Relaxed structures from a DFT study of amorphous Ti60Ni40

They can include metastable forms and reference structures, such as a clean host or a free molecule. Learned potentials proposed many of the starting structures, and made any amorphous part.

A host's cell (40 Ni and 60 Ti atoms), relaxed in r2SCAN with forces of up to 0.12 eV/Å left:
100
Lattice="11.3532 0.3264 0.0299 0.3239 11.2988 -0.0585 0.0262 -0.0617 11.1392" pbc="T T T"
Ni 0.965 1.761 0.115
Ni 6.981 11.248 0.122
Ti 5.512 4.052 0.244
Ti 2.527 3.734 0.471
Ni 3.89 5.965 0.669
Ti 4.384 1.611 0.827
Ni 8.716 6.759 0.763
Ti 1.947 7.981 0.814
Ti 11.585 10.918 0.795
Ni 4.508 8.302 1.06
Ti 10.18 2.457 1.272
Ti 7.385 9.081 1.389
Ti 4.983 10.471 1.446
Ti 7.207 2.188 1.505
Ni 0.288 5.974 1.507
Ni 9.174 10.863 1.451
Ni 7.262 4.87 1.776
Ti 10.285 8.426 1.774
Ti 1.874 1.277 2.206
Ni 0.744 3.479 2.165
Ti 9.786 5.075 2.363
Ti 5.412 6.317 2.499
Ti 2.437 5.63 2.593
Ti 4.575 3.575 2.726
Ti 2.566 9.857 2.686
Ni 1.021 7.663 3.062
Ti 8.04 7.075 3.163
Ti 6.923 11.139 3.339
Ti 9.019 0.982 3.416
Ni 8.526 3.317 3.358
Ni 3.501 7.688 3.458
Ti 5.802 8.84 3.531
Ni 6.407 2.128 3.783
Ni 8.706 9.322 3.752
Ti 11.152 10.254 3.848
Ti 4.035 0.995 3.874
Ni 0.38 5.132 3.921
Ti 10.787 3.113 4.352
Ti 2.246 3.248 4.418
Ti 6.781 4.772 4.484
Ni 4.121 5.211 4.604
Ti 1.46 0.569 4.685
Ti 10.499 7.359 4.739
Ni 1.702 9.045 4.897
Ni 9.248 5.143 5.068
Ti 3.883 9.995 5.211
Ni 4.856 3.017 5.334
Ti 2.079 6.61 5.334
Ni 8.366 11.384 5.428
Ni 10.416 0.912 5.469
Ti 5.058 7.254 5.466
Ni 6.824 9.559 5.633
Ti 7.93 2.411 5.724
Ni 5.689 0.63 5.925
Ti 7.79 7.315 5.877
Ti 9.536 9.563 6.166
Ti 0.208 4.713 6.404
Ni 5.783 4.985 6.671
Ni 0.391 8.035 6.679
Ti 3.488 1.105 6.764
Ti 0.859 2 6.908
Ni 9.97 3.19 6.881
Ti 3.113 4.12 6.946
Ti 1.239 10.401 6.99
Ni 2.777 8.451 7.13
Ti 8.203 4.803 7.392
Ni 3.953 6.412 7.361
Ti 5.238 9.438 7.449
Ti 5.803 2.646 7.649
Ti 9.642 0.742 7.651
Ti 9.935 7.272 7.746
Ni 7.849 8.728 8.008
Ti 7.458 11.131 8.037
Ti 1.571 6.421 8.185
Ti 6.167 6.934 8.275
Ni 8.171 2.542 8.482
Ni 10.191 9.83 8.499
Ni 3.187 10.376 8.499
Ni 10.344 4.967 8.763
Ti 1.34 3.913 8.984
Ni 6.482 4.484 9.189
Ti 2.248 1.42 9.265
Ti 10.654 2.566 9.443
Ni 4.161 2.83 9.428
Ni 8.305 6.413 9.404
Ni 0.495 11.247 9.415
Ti 4.843 0.376 9.468
Ti 3.966 5.197 9.454
Ti 0.868 8.788 9.52
Ti 3.726 7.972 9.627
Ni 6.556 2.086 10.144
Ti 6.079 9.255 10.063
Ti 8.86 8.91 10.286
Ti 10.731 6.666 10.425
Ti 8.796 0.756 10.476
Ni 1.789 5.921 10.602
Ti 8.507 4.19 10.659
Ti 2.841 10.493 10.928
Ni 11.235 4.372 11.132
Ti 6.443 6.695 11.07

A host's cell (40 Ni and 60 Ti atoms), relaxed in r2SCAN with forces of up to 0.12 eV/Å left:
100
Lattice="11.1372 -0.1188 0.293 -0.1217 11.3983 0.036 0.2912 0.0345 11.2506" pbc="T T T"
Ti 7.011 0.443 0.293
Ti 0.308 6.5 0.298
Ni 4.671 6.023 0.492
Ti 6.259 7.963 0.641
Ti 0.936 2.646 0.733
Ti 2.792 4.653 0.813
Ti 4.452 10.36 0.756
Ti 0.564 9.208 1.24
Ti 2.917 7.64 1.29
Ni 8.806 5.725 1.353
Ti 9.028 8.051 1.472
Ni 0.63 0.39 1.756
Ti 3.402 1.641 1.823
Ni 5.053 3.722 1.75
Ti 7.924 2.948 1.878
Ni 2.519 10.339 2.065
Ti 9.234 10.826 2.077
Ni 5.762 1.289 2.193
Ni 6.769 9.978 2.229
Ti 10.523 4.478 2.405
Ni 6.511 5.541 2.356
Ni 9.934 1.796 2.489
Ni 4.522 8.77 2.767
Ti 4.331 5.882 3.096
Ni 2.898 3.572 3.218
Ti 1.675 5.78 3.312
Ti 10.522 7.125 3.296
Ti 6.676 7.707 3.5
Ti 7.554 0.636 3.74
Ti 0.567 2.758 3.715
Ni 10.994 9.682 3.724
Ti 4.359 11.006 3.707
Ti 8.316 5.251 3.778
Ti 1.78 0.326 3.893
Ti 6.002 3.287 3.955
Ti 1.979 8.679 4.087
Ni 8.998 3.008 4.267
Ti 8.755 9.316 4.47
Ni 6.26 9.893 4.648
Ti 10.076 0.452 4.867
Ti 4.306 7.913 5.067
Ti 3.532 2.124 5.202
Ni 3.81 4.748 5.203
Ti 10.75 5.101 5.21
Ni 5.696 0.914 5.328
Ni 8.701 6.945 5.444
Ti 6.048 5.782 5.495
Ni 1.626 3.879 5.612
Ni 11.156 7.72 5.583
Ni 0.53 10.292 5.718
Ti 7.749 2.097 6.22
Ni 10.378 2.757 6.285
Ni 5.407 3.292 6.346
Ti 2.168 6.205 6.291
Ti 2.911 10.69 6.276
Ti 1.201 1.543 6.451
Ti 8.451 4.46 6.511
Ti 6.939 8.328 6.516
Ni 5.13 10.077 6.744
Ti 7.544 10.992 6.671
Ti 9.714 9.3 7.115
Ni 10.134 0.47 7.315
Ti 1.503 8.375 7.447
Ni 4.598 5.521 7.46
Ti 9.99 6.667 7.533
Ti 4.373 7.938 7.637
Ti 5.147 1.093 7.712
Ti 0.216 4.416 7.715
Ni 7.384 6.313 7.655
Ti 3.176 3.532 7.919
Ni 2.773 0.975 8.373
Ti 6.427 3.824 8.415
Ti 0.678 10.72 8.363
Ti 9.197 2.379 8.568
Ni 8.029 8.609 8.824
Ni 8.634 4.739 9.043
Ni 0.526 6.495 9.034
Ti 3.325 10.002 9.005
Ni 7.018 1.119 9.072
Ti 0.659 2.073 9.163
Ti 6.143 9.973 9.267
Ti 8.928 10.962 9.324
Ti 2.905 6.538 9.525
Ti 5.959 6.672 9.471
Ni 4.491 4.559 9.8
Ni 1.711 4.417 9.891
Ti 10.57 8.573 9.973
Ni 4.684 0.513 10.131
Ti 8.796 6.769 10.186
Ni 3.08 2.482 10.341
Ni 1.76 8.681 10.299
Ni 4.471 8.292 10.416
Ni 7.942 2.767 10.593
Ti 10.28 4.088 10.723
Ti 2.23 0.181 10.899
Ti 5.446 2.62 10.918
Ni 8.246 9.63 11.2
Ni 10.918 10.621 11.159
Ti 10.016 1.386 11.329
Ti 7.182 4.932 11.287

A host's cell (40 Ni and 60 Ti atoms), relaxed in r2SCAN:
100
Lattice="11.0849 0.1076 0.2985 0.1079 11.3966 0.0946 0.3033 0.095 11.3485" pbc="T T T"
Ti 4.673 6.053 0.223
Ti 8.402 4.716 0.304
Ni 1.022 10.225 0.258
Ni 1.033 2.758 0.427
Ti 6.746 10.309 0.364
Ti 2.39 0.68 0.682
Ti 3.609 3.281 0.842
Ti 1.802 5.623 0.784
Ni 5.338 8.365 0.95
Ni 7.118 6.588 1.014
Ti 10.164 6.598 1.532
Ti 10.63 1.031 1.666
Ti 5.561 1.216 1.682
Ni 8.215 2.683 1.784
Ti 6.033 4.234 1.94
Ni 3.308 7.352 1.897
Ti 10.442 4.022 2.004
Ti 1.142 8.358 1.952
Ti 8.15 8.403 2.023
Ni 10.139 9.777 2.213
Ti 3.892 9.878 2.234
Ni 3.767 5.135 2.541
Ti 8.108 11.47 2.524
Ni 1.363 10.72 2.654
Ni 6.22 9.866 2.828
Ni 3.166 0.904 2.998
Ti 1.768 3.094 2.974
Ti 5.666 7.193 3.089
Ti 8.183 5.49 3.233
Ni 4.506 2.844 3.317
Ti 1.272 5.931 3.499
Ti 7.095 2.665 3.952
Ni 0.885 1.185 4.059
Ti 9.875 2.465 4.268
Ni 10.396 5.001 4.253
Ti 9.884 7.644 4.333
Ti 3.185 7.675 4.261
Ti 5.32 0.275 4.387
Ni 5.956 4.923 4.371
Ni 1.044 8.594 4.4
Ti 10.348 10.739 4.402
Ti 3.493 4.534 4.78
Ti 7.58 9.458 4.799
Ti 2.56 10.602 4.828
Ni 8.304 0.64 4.852
Ni 4.827 9.261 4.873
Ni 7.434 6.963 5.231
Ti 2.883 1.835 5.547
Ni 5.252 2.74 5.564
Ti 0.869 3.808 5.622
Ti 5.12 6.762 5.96
Ti 8.926 5.13 6.15
Ti 0.274 6.61 6.275
Ni 2.613 6.275 6.396
Ni 6.448 0.57 6.496
Ti 10.979 1.101 6.611
Ti 8.173 2.412 6.712
Ti 11.293 9.531 6.722
Ni 4.269 10.989 6.811
Ti 6.246 4.41 6.908
Ti 3.055 8.724 6.904
Ti 6.072 9.214 7.085
Ti 8.626 10.912 7.085
Ti 8.751 8.012 7.179
Ni 1.853 11.148 7.275
Ti 3.477 4.309 7.408
Ni 1.765 2.213 7.65
Ti 4.763 1.936 7.726
Ni 7.112 6.544 7.86
Ni 1.264 4.761 8.06
Ti 10.582 3.3 8.377
Ni 9.996 5.971 8.478
Ti 4.612 6.766 8.616
Ni 10.571 10.823 8.66
Ni 9.208 1.396 8.777
Ni 6.875 2.232 8.837
Ni 10.616 8.432 8.849
Ti 8.22 4.269 8.938
Ti 1.582 6.988 8.905
Ni 4.296 9.29 8.857
Ti 6.335 11.131 8.996
Ti 3.202 0.216 9.152
Ti 1.505 9.7 9.279
Ni 8.367 9.743 9.342
Ti 5.2 4.095 9.516
Ti 0.484 0.958 9.711
Ti 2.546 2.981 9.772
Ni 3.039 5.36 9.973
Ti 6.428 8.312 9.955
Ni 6.882 5.839 10.129
Ti 9.143 7.343 10.364
Ti 5.075 1.453 10.562
Ti 11.206 5.061 10.611
Ni 0.535 7.968 10.91
Ti 8.124 1.39 11.019
Ni 10.161 2.805 11.02
Ti 3.358 8.373 10.974
Ti 10.032 10.191 11.106
Ni 4.71 10.441 11.087
Ni 6.677 3.348 11.203

A host's cell (40 Ni and 60 Ti atoms), relaxed in r2SCAN:
100
Lattice="11.2793 0.0358 0.0126 0.036 11.2574 0.0353 0.0116 0.0361 11.2326" pbc="T T T"
Ni 4.498 7.131 0.088
Ti 4.36 4.809 0.198
Ti 3.728 2.186 0.285
Ni 0.866 1.875 0.363
Ti 2.144 10.849 0.548
Ti 9.513 1.515 1.008
Ni 6.725 6.723 1.035
Ti 10.445 10.26 1.008
Ni 9.061 5.995 1.116
Ni 7.952 10.517 1.137
Ti 2.348 6.418 1.24
Ti 5.956 8.878 1.241
Ti 4.857 0.09 1.614
Ni 8.412 3.518 1.644
Ni 3.307 8.628 1.686
Ti 0.603 8.283 1.884
Ti 5.767 3.159 1.996
Ni 0.219 5.656 2.013
Ti 0.241 3.214 2.218
Ni 0.256 0.626 2.462
Ni 7.391 1.276 2.547
Ti 3.052 4.11 2.55
Ti 2.622 1.483 2.739
Ti 8.98 8.101 2.663
Ti 4.634 6.604 2.775
Ti 7.25 5.508 2.909
Ni 2.128 10.287 2.918
Ni 9.285 10.958 3.157
Ti 7.045 10.302 3.438
Ni 9.685 2.112 3.495
Ti 9.712 4.896 3.531
Ni 6.473 7.905 3.632
Ni 11.229 9.628 3.722
Ti 4.43 9.637 3.761
Ti 5.126 1.314 4.145
Ni 10.887 7.209 4.081
Ti 7.62 3.027 4.22
Ni 5.235 3.986 4.164
Ti 2.153 7.968 4.228
Ti 1.096 5.175 4.444
Ni 0.871 2.58 4.464
Ni 3.473 5.478 4.666
Ni 8.398 6.921 4.701
Ti 10.802 0.417 4.917
Ti 2.43 0.146 5.021
Ni 4.465 7.631 5.131
Ti 3.025 3.078 5.423
Ti 7.845 0.525 5.512
Ti 6.101 5.926 5.455
Ti 9.375 9.164 5.474
Ni 8.197 4.708 5.827
Ti 10.121 2.951 5.94
Ni 5.37 11.049 5.943
Ti 6.51 8.933 6.007
Ti 10.106 6.084 6.221
Ni 0.865 7.23 6.222
Ti 5.939 2.664 6.374
Ti 0.678 9.677 6.532
Ti 3.551 9.288 6.618
Ni 0.869 4.126 6.707
Ni 4.614 4.537 6.938
Ti 2.953 6.312 6.858
Ti 1.062 1.33 7.011
Ni 7.941 7.127 7.132
Ni 8.081 2.574 7.162
Ti 3.914 1.086 7.341
Ni 5.342 7.231 7.415
Ti 9.801 0.209 7.482
Ni 10.237 8.146 7.648
Ni 9.555 4.434 8.007
Ti 6.963 4.987 8.078
Ti 6.818 0.551 8.244
Ni 5.336 9.756 8.285
Ni 1.463 8.083 8.378
Ti 2.866 3.788 8.507
Ti 8.162 9.261 8.454
Ti 0.511 5.733 8.606
Ti 0.135 3.036 8.859
Ti 2.217 10.543 8.906
Ti 3.719 7.994 9.126
Ni 4.749 5.581 9.173
Ti 5.553 2.92 9.286
Ti 9.062 6.449 9.338
Ti 8.51 2.567 9.443
Ni 2.331 1.621 9.513
Ti 10.976 9.298 9.595
Ti 6.428 7.463 9.686
Ti 4.602 0.266 9.905
Ti 11.061 0.745 9.937
Ni 2.407 6.193 9.937
Ni 8.859 11.087 10.131
Ni 6.613 10.081 10.39
Ni 1.833 8.583 10.822
Ti 7.184 4.779 10.943
Ni 4.141 9.523 10.868
Ti 1.657 4.154 11.043
Ti 10.136 4.276 11.051
Ti 11.177 6.918 11.062
Ti 6.844 1.345 11.207
Ti 8.612 8.364 11.167
